Relaxed structures: Imm2 Cu2GeTe3(101) on I41/amd GdVO4(100)

2 cells of Cu2GeTe3(101) on 2 of GdVO4(100), with [11-1] along [010]; the film is strained by +0.2% and −1.6% in the plane and +0.5% along its normal. The learned potential PET-MAD placed the film on the substrate, for up to three pairs of terminations. DFT then relaxed up to 6 Å on each side of the interface, with the rest of the substrate held and the rest of the film rigid, and the same atoms of each slab alone.

The interface (16 Cu, 24 Gd, 8 Ge, 96 O, 24 Te and 24 V atoms), relaxed in r2SCAN+rVV10:
192
Lattice="0 7.1589 0 -12.6334 0 0 0 0 48" pbc="T T F"
O -6.734 0 7.277
O -0.417 0 7.277
O -7.475 3.576 7.277
O -1.158 3.576 7.277
O -9.034 1.302 8.408
O -2.718 1.302 8.408
O -11.49 2.271 8.407
O -5.173 2.271 8.407
O -11.491 4.884 8.403
O -5.174 4.884 8.403
O -9.031 5.85 8.406
O -2.715 5.85 8.406
V -12.632 3.577 8.461
V -6.315 3.577 8.461
V -7.893 7.156 8.463
V -1.576 7.156 8.463
Gd -9.424 3.575 8.594
Gd -3.107 3.575 8.594
Gd -11.102 7.156 8.592
Gd -4.786 7.156 8.592
O -7.388 3.579 9.834
O -1.071 3.579 9.834
O -6.82 7.153 9.836
O -0.503 7.153 9.836
O -9.945 3.58 10.759
O -3.628 3.58 10.759
O -10.581 7.155 10.76
O -4.264 7.155 10.76
V -9.466 0 12.065
V -3.15 0 12.065
O -8.38 1.313 12.074
O -2.063 1.313 12.074
O -12.145 2.265 12.074
O -5.828 2.265 12.074
V -11.06 3.579 12.064
Gd -7.889 3.579 12.051
V -4.744 3.579 12.064
Gd -1.572 3.579 12.051
O -12.149 4.891 12.075
O -5.832 4.891 12.075
O -8.38 5.845 12.079
O -2.064 5.845 12.079
Gd -6.32 7.158 12.053
Gd -0.004 7.158 12.053
O -10.567 0 13.364
O -4.25 0 13.364
O -9.962 3.579 13.364
O -3.646 3.579 13.364
O -6.804 0 14.311
O -0.487 0 14.311
O -7.409 3.579 14.311
O -1.092 3.579 14.311
Gd -11.054 0 15.627
V -7.896 0 15.627
Gd -4.737 0 15.627
V -1.579 0 15.627
O -8.988 1.316 15.627
O -2.671 1.316 15.627
O -11.541 2.263 15.627
O -5.225 2.263 15.627
Gd -9.475 3.579 15.627
V -6.317 3.579 15.627
Gd -3.158 3.579 15.627
V 0 3.579 15.627
O -11.541 4.895 15.627
O -5.225 4.895 15.627
O -8.988 5.843 15.627
O -2.671 5.843 15.627
O -6.804 0 16.943
O -0.487 0 16.943
O -7.409 3.579 16.943
O -1.092 3.579 16.943
O -10.567 0 17.891
O -4.25 0 17.891
O -9.962 3.579 17.891
O -3.646 3.579 17.891
V -9.475 0 19.207
Gd -6.317 0 19.207
V -3.158 0 19.207
Gd 0 0 19.207
O -8.383 1.316 19.207
O -2.066 1.316 19.207
O -12.146 2.263 19.207
O -5.83 2.263 19.207
V -11.054 3.579 19.207
Gd -7.896 3.579 19.207
V -4.737 3.579 19.207
Gd -1.579 3.579 19.207
O -12.146 4.895 19.207
O -5.83 4.895 19.207
O -8.383 5.843 19.207
O -2.066 5.843 19.207
O -10.567 0 20.523
O -4.25 0 20.523
O -9.962 3.579 20.523
O -3.646 3.579 20.523
O -6.804 0 21.47
O -0.487 0 21.47
O -7.409 3.579 21.47
O -1.092 3.579 21.47
O -8.983 1.31 22.787
O -2.666 1.311 22.779
O -11.545 2.267 22.785
O -5.228 2.266 22.776
Gd -9.478 3.579 22.803
V -6.316 3.578 22.778
Gd -3.163 3.578 22.788
V -0.001 3.578 22.781
O -11.545 4.889 22.786
O -5.229 4.89 22.777
O -8.985 5.847 22.785
O -2.667 5.845 22.774
Gd -11.051 7.158 22.804
V -7.894 7.158 22.78
Gd -4.731 7.158 22.787
V -1.579 7.157 22.779
O -7.411 3.577 24.091
O -1.095 3.577 24.095
O -6.798 7.155 24.092
O -0.485 7.152 24.092
O -4.256 -0.001 25.034
O -3.633 3.585 25.039
O -10.568 0.007 25.074
O -9.96 3.589 25.073
Gd -12.62 0.006 26.335
Gd -7.901 3.581 26.332
Gd -1.598 3.576 26.321
Gd -6.295 7.154 26.314
V -9.445 0.009 26.385
V -3.178 0.005 26.374
O -8.322 1.316 26.416
O -2.057 1.31 26.381
O -12.182 2.272 26.411
O -5.814 2.263 26.358
V -11.079 3.595 26.387
V -4.715 3.578 26.375
O -12.207 4.899 26.419
O -5.827 4.89 26.388
O -8.336 5.849 26.405
O -2.088 5.842 26.379
O -4.328 0.027 27.628
O -3.572 3.566 27.635
O -10.483 0.022 27.708
O -10.029 3.623 27.702
Ge -7.165 3.502 29.317
Ge -0.799 7.087 29.302
Cu -11.077 3.451 29.469
Cu -2.897 3.575 29.508
Cu -9.391 7.145 29.495
Cu -4.94 7.057 29.508
Te -0.708 2.436 30.149
Te -7.162 6.013 30.156
Te -4.983 2.332 30.363
Te -11.348 5.834 30.427
Te -2.86 5.926 30.441
Te -9.129 2.269 30.533
Cu -0.779 2.423 32.714
Cu -7.094 5.998 32.718
Cu -9.22 2.372 33.032
Ge -5.1 2.446 32.992
Ge -11.422 6.003 33.035
Cu -2.9 5.966 32.955
Te -2.833 1.221 33.705
Te -9.141 4.795 33.727
Te -7.18 1.122 33.829
Te -11.381 1.333 33.805
Te -0.892 4.704 33.829
Te -5.048 4.924 33.79
Cu -11.336 1.292 36.336
Cu -7.14 1.285 36.333
Cu -5.019 4.871 36.336
Cu -0.823 4.864 36.333
Ge -3.038 1.353 36.417
Ge -9.355 4.933 36.417
Te -0.804 0.107 37.18
Te -7.121 3.686 37.18
Te -5.128 0.074 37.27
Te -9.253 0.218 37.266
Te -11.445 3.654 37.27
Te -2.936 3.797 37.266
Cu -9.284 0.146 39.821
Cu -5.048 0.158 39.822
Cu -11.365 3.738 39.822
Cu -2.967 3.725 39.821
Ge -0.883 0.175 39.914
Ge -7.2 3.754 39.914
Te -5.048 2.542 40.725
Te -0.849 2.629 40.735
Te -11.364 6.121 40.725
Te -7.166 6.208 40.735
Te -9.321 2.521 40.751
Te -3.004 6.1 40.751

The strained slab of Imm2 Cu2GeTe3(101) alone (16 Cu, 8 Ge and 24 Te atoms), relaxed in r2SCAN+rVV10:
48
Lattice="0 7.1589 0 -12.6334 0 0 0 0 25.6" pbc="T T F"
Ge -7.029 3.54 6.928
Ge -0.713 7.12 6.927
Cu -11.236 3.502 8.03
Cu -2.796 3.521 8.016
Cu -9.113 7.101 8.015
Cu -4.92 7.081 8.03
Te -9.059 2.381 8.229
Te -2.742 5.961 8.229
Te -0.708 2.255 8.271
Te -4.972 2.376 8.289
Te -7.025 5.835 8.271
Te -11.289 5.956 8.289
Cu -9.165 2.374 10.772
Cu -0.733 2.369 10.81
Cu -7.05 5.948 10.81
Cu -2.848 5.953 10.772
Ge -5.067 2.449 10.941
Ge -11.384 6.029 10.94
Te -2.809 1.174 11.672
Te -9.126 4.753 11.672
Te -7.166 1.14 11.762
Te -11.258 1.334 11.768
Te -0.849 4.719 11.762
Te -4.941 4.913 11.768
Cu -11.274 1.226 14.287
Cu -7.078 1.218 14.285
Cu -4.958 4.805 14.287
Cu -0.761 4.797 14.285
Ge -2.976 1.287 14.369
Ge -9.293 4.866 14.369
Te -0.742 0.04 15.132
Te -7.059 3.619 15.132
Te -5.066 0.008 15.222
Te -9.191 0.151 15.218
Te -11.383 3.587 15.222
Te -2.875 3.731 15.218
Cu -9.222 0.08 17.773
Cu -4.987 0.092 17.773
Cu -11.303 3.671 17.773
Cu -2.906 3.659 17.773
Ge -0.821 0.108 17.866
Ge -7.138 3.688 17.866
Te -9.259 2.454 18.703
Te -4.986 2.475 18.677
Te -0.787 2.562 18.687
Te -2.942 6.034 18.703
Te -11.303 6.055 18.677
Te -7.104 6.142 18.687
